Relaxed structures from a DFT study of these cases:
- (1-ethyl-1,4-cyclohexadiene)(ethylbenzene)ruthenium adsorbed on hydroxylated monoclinic ZrO2(-111), with 4.5 bridging OH per nm²
- the reaction O-H* + Ru(PhEt)(Et-chd) → O-Ru(PhEt)(Et-chd·H)* (Ru(PhEt)(Et-chd) = (1-ethyl-1,4-cyclohexadiene)(ethylbenzene)ruthenium) on hydroxylated monoclinic ZrO2(-111), with 4.5 bridging OH per nm²
- the reaction O-H* + Ru(PhEt)(Et-chd) → O-Ru(Et-chd)(PhEt·H)* (Ru(PhEt)(Et-chd) = (1-ethyl-1,4-cyclohexadiene)(ethylbenzene)ruthenium) on hydroxylated monoclinic ZrO2(-111), with 4.5 bridging OH per nm²
- the reaction Ru(PhEt)(Et-chd) → Ru(PhEt)* + Et-chd (Ru(PhEt)(Et-chd) = (1-ethyl-1,4-cyclohexadiene)(ethylbenzene)ruthenium) on hydroxylated monoclinic ZrO2(-111), with 4.5 bridging OH per nm²

They can include metastable forms and reference structures, such as a clean host or a free molecule. Learned potentials proposed many of the starting structures, and made any amorphous part.

A slab (C16H34O78RuZr36), relaxed in r2SCAN+rVV10 with the first 45 atoms held:
165
Lattice="11.9703 0 0 -4.9808 11.1149 0 0 0 32.5" pbc="T T F"
H 0.136 2.003 6.001
H 6.455 5.707 6.001
H 0.808 9.414 6
H 7.439 2.71 6.131
H 1.79 6.416 6.131
H -3.862 10.115 6.135
O -0.314 2.757 6.399
O 6.005 6.461 6.4
O 0.357 10.167 6.4
O 7.946 3.331 6.665
O 2.297 7.037 6.664
O -3.355 10.739 6.665
O 10.665 0.424 7.316
O 5.014 4.129 7.315
O -0.636 7.834 7.316
O 4.15 0.677 7.63
O 8.146 0.699 7.563
Zr 9.684 2.355 7.648
O -1.501 4.382 7.631
O 2.496 4.404 7.561
Zr 4.033 6.059 7.648
O -3.154 8.109 7.562
O 4.819 8.087 7.63
Zr -1.617 9.764 7.648
Zr 3.741 2.632 8.046
Zr -1.91 6.337 8.046
Zr 4.411 10.042 8.046
Zr 6.226 0.108 8.101
Zr 0.575 3.813 8.1
Zr 6.894 7.518 8.101
O 1.75 2.014 8.175
O 8.07 5.719 8.178
O 2.42 9.424 8.178
Zr 0.501 0.4 8.405
Zr 6.821 4.106 8.405
Zr 1.17 7.811 8.405
O 5.89 2.14 8.743
O 0.24 5.845 8.743
O 6.559 9.55 8.743
O -0.659 2.231 9.026
O 5.661 5.936 9.027
O 0.01 9.641 9.027
O 8.57 3.07 9.241
O 2.919 6.775 9.241
O -2.731 10.48 9.241
O 3.792 2.996 10.001
O -1.85 6.732 9.99
O 4.458 10.428 9.978
O 6.681 0.202 10.306
O 1.04 3.889 10.332
O 7.344 7.58 10.301
O 0.245 0.329 10.54
O 6.565 4.021 10.548
O 0.915 7.719 10.54
Zr 5.553 2.025 10.849
Zr 6.235 9.438 10.843
Zr -0.095 5.738 10.851
O 4.243 0.459 11.046
O -1.399 4.177 11.02
O 4.92 7.871 11.046
Zr 0.403 9.74 11.124
Zr -0.278 2.334 11.172
Zr 6.042 6.037 11.167
Zr 8.62 3.568 11.256
Zr 2.975 7.246 11.253
Zr -2.696 10.937 11.295
O 9.734 1.75 11.402
O 4.079 5.415 11.402
O -1.529 9.137 11.451
Zr 8.432 0.175 11.574
Zr 2.775 3.847 11.608
Zr -2.885 7.592 11.592
O 1.784 1.841 11.929
O 8.113 5.598 11.89
O 2.467 9.278 11.862
O -4.001 9.392 12.022
O 7.301 2.004 12.116
O 1.65 5.69 12.124
O 5.224 10.378 12.407
O 4.554 2.881 12.471
O -1.1 6.61 12.452
O 0.515 10.294 13.135
O -0.231 2.804 13.2
O 6.07 6.422 13.194
O 8.981 3.678 13.394
O 3.347 7.354 13.392
O -2.372 11.014 13.511
O 8.103 0.048 13.683
O 2.44 3.73 13.72
O -3.167 7.488 13.714
Zr 7.836 5.499 14.024
Zr 2.235 9.177 14.004
Zr 1.514 1.744 14.064
O 0.933 7.619 14.229
Zr 7.801 2.103 14.321
Zr 2.105 5.783 14.323
Zr 4.599 3.246 14.415
O 6.6 3.889 14.366
Zr -1.052 7.028 14.381
Zr 5.24 10.656 14.365
O 0.262 0.16 14.476
O 6.329 8.814 14.493
Zr -3.622 9.417 14.582
Zr -0.558 10.959 14.648
O 9.837 1.538 14.776
Zr -1.346 3.565 14.779
O 4.177 5.193 14.827
Zr 4.957 7.244 14.767
O 5.873 1.484 14.854
O 0.18 5.254 14.867
O -1.405 9.044 14.951
O -2.312 5.489 15.104
O 3.333 1.689 15.155
O 3.946 9.185 15.151
O 0.409 2.679 15.755
O 6.777 6.406 15.76
O 1.103 9.984 15.75
O 8.704 3.156 16.048
O 2.966 6.836 16.024
H 7.27 7.152 16.145
H 0.919 3.342 16.23
H 1.644 10.645 16.196
H 8.241 3.919 16.413
H 2.517 7.597 16.41
O -3.726 9.238 16.471
H 0.183 0.616 16.732
H 5.972 9.739 16.72
H -2.375 6.585 16.994
H -0.711 8.472 17.099
C -0.126 0.334 17.731
C 5.936 10.226 17.698
H 5.736 7.374 17.828
C -2.254 7.15 17.915
H 4.897 10.522 17.896
H 7.593 5.468 17.971
C -1.295 8.21 17.973
H 11.318 1.209 18.137
H 3.646 8.716 18.162
H 1.94 0.695 18.466
H 9.738 4.231 18.479
Ru -3.412 9.058 18.499
C 1.07 0.056 18.598
C 6.393 9.217 18.736
C 5.591 7.935 18.759
C 8.074 5.55 18.951
C 8.898 6.801 18.993
C 4.091 8.155 18.986
H 3.568 7.199 19.053
C -1.158 8.947 19.142
H 8.352 3.407 19.182
C 8.946 4.321 19.224
H -0.426 9.74 19.218
H 5.97 7.291 19.559
H 7.275 5.607 19.692
H 3.91 8.711 19.909
C -4.13 10.581 19.857
C -3.033 7.656 20.133
C 6.495 9.948 20.076
H 9.414 4.386 20.209
C -2.067 8.698 20.203
H 5.681 10.668 20.272
H -3.471 10.8 20.691
H 6.524 9.245 20.914
H 8.289 7.46 20.98
H -2.016 9.305 21.097

A slab (C16H34O78RuZr36), relaxed in r2SCAN+rVV10 with the first 45 atoms held:
165
Lattice="11.9703 0 0 -4.9808 11.1149 0 0 0 32.5" pbc="T T F"
H 0.136 2.003 6.001
H 6.455 5.707 6.001
H 0.808 9.414 6
H 7.439 2.711 6.131
H 1.79 6.416 6.131
H -3.862 10.115 6.135
O -0.314 2.757 6.399
O 6.005 6.461 6.4
O 0.357 10.167 6.4
O 7.946 3.331 6.665
O 2.297 7.037 6.664
O -3.355 10.739 6.665
O 10.665 0.424 7.316
O 5.014 4.129 7.315
O -0.636 7.834 7.316
O 4.149 0.677 7.63
O 8.146 0.699 7.563
Zr 9.684 2.355 7.648
O -1.501 4.382 7.631
O 2.496 4.404 7.561
Zr 4.033 6.059 7.648
O -3.155 8.109 7.562
O 4.819 8.087 7.63
Zr -1.617 9.764 7.648
Zr 3.741 2.632 8.046
Zr -1.91 6.337 8.046
Zr 4.411 10.042 8.046
Zr 6.226 0.108 8.101
Zr 0.575 3.813 8.1
Zr 6.894 7.518 8.101
O 1.751 2.014 8.175
O 8.07 5.719 8.178
O 2.42 9.424 8.178
Zr 0.501 0.4 8.405
Zr 6.821 4.106 8.405
Zr 1.17 7.811 8.405
O 5.89 2.14 8.743
O 0.24 5.845 8.743
O 6.559 9.55 8.743
O -0.659 2.231 9.026
O 5.661 5.936 9.027
O 0.01 9.641 9.027
O 8.57 3.07 9.241
O 2.919 6.775 9.241
O -2.731 10.48 9.241
O 3.79 2.996 9.998
O -1.847 6.724 9.99
O 4.462 10.424 9.982
O 6.679 0.202 10.309
O 1.038 3.889 10.331
O 7.35 7.594 10.307
O 0.249 0.323 10.542
O 6.562 4.02 10.546
O 0.911 7.718 10.542
Zr 5.555 2.029 10.848
Zr 6.228 9.441 10.845
Zr -0.093 5.737 10.861
O 4.241 0.462 11.036
O -1.399 4.177 11.026
O 4.919 7.874 11.043
Zr 0.399 9.741 11.128
Zr -0.279 2.337 11.177
Zr 6.042 6.038 11.168
Zr 8.618 3.568 11.259
Zr 2.973 7.244 11.254
Zr -2.688 10.951 11.284
O 9.735 1.749 11.399
O 4.082 5.414 11.398
O -1.543 9.14 11.44
Zr 8.433 0.177 11.578
Zr 2.773 3.849 11.608
Zr -2.874 7.573 11.579
O 1.778 1.847 11.928
O 8.107 5.594 11.886
O 2.464 9.28 11.852
O 7.301 2.003 12.113
O 1.647 5.686 12.122
O -4.005 9.396 12.072
O 5.235 10.385 12.414
O 4.547 2.881 12.465
O -1.098 6.612 12.465
O 0.486 10.277 13.141
O -0.233 2.801 13.209
O 6.071 6.441 13.189
O 8.98 3.677 13.393
O 3.333 7.339 13.383
O -2.37 11.021 13.49
O 8.099 0.046 13.677
O 2.433 3.733 13.718
O -3.171 7.48 13.686
Zr 7.825 5.492 14.037
Zr 2.234 9.166 13.986
Zr 1.505 1.756 14.073
O 0.916 7.616 14.237
Zr 7.798 2.1 14.321
O 6.59 3.881 14.331
Zr 2.095 5.786 14.331
Zr 4.591 3.252 14.409
Zr -1.067 7.029 14.414
Zr -3.628 9.42 14.391
Zr 5.245 10.664 14.378
O 0.281 0.144 14.5
O 6.36 8.832 14.507
Zr -0.551 10.97 14.681
O 9.832 1.542 14.759
Zr -1.354 3.577 14.788
O 4.171 5.196 14.812
Zr 4.963 7.237 14.772
O 5.863 1.487 14.852
O 0.165 5.25 14.862
O -1.484 9.066 14.964
O 3.324 1.695 15.135
O -2.325 5.495 15.097
O 3.959 9.162 15.102
O 6.738 6.374 15.746
O 1.145 9.973 15.694
O 0.384 2.644 15.764
O 8.698 3.163 16.036
O 2.973 6.845 16.018
H 7.25 7.045 16.233
H 1.677 10.569 16.232
H 0.877 3.21 16.366
H 8.237 3.907 16.442
H 2.534 7.604 16.419
O -3.715 8.958 16.435
H -2.835 8.639 16.71
H 5.13 10.074 16.723
H -1.545 10.799 17.012
H 11.063 1.263 17.256
H -0.775 7.168 17.429
H 4.954 0.494 17.546
C 5.558 10.331 17.689
H 9.264 5.635 17.782
H 0.309 9.179 17.801
C -0.868 10.984 17.859
C -1.624 7.488 18.032
C 10.749 0.654 18.105
H 1.478 1.618 18.168
C -2.702 6.601 18.274
Ru 7.454 9.657 18.355
H 4.952 8.395 18.503
C -0.42 9.652 18.461
H 3.516 0.453 18.559
H 9.867 1.144 18.555
C -1.576 8.718 18.674
C 5.393 9.367 18.726
H -0.367 3.196 18.815
C -0.064 0.455 19.068
C 0.986 1.526 19.146
C 8.248 6.948 19.122
H 7.455 6.239 19.33
H 0.078 9.847 19.417
C 0.394 2.883 19.535
C -2.634 9.111 19.532
H 1.163 3.657 19.572
C 8.226 8.223 19.776
H 1.757 1.236 19.868
C 5.393 9.888 20.145
C 6.719 10.616 20.099
H -2.446 9.934 20.214
H 4.519 10.509 20.408
H -0.085 2.834 20.515
H 7.67 8.299 20.704
H 5.431 9.063 20.86
H -4.611 10.633 20.979
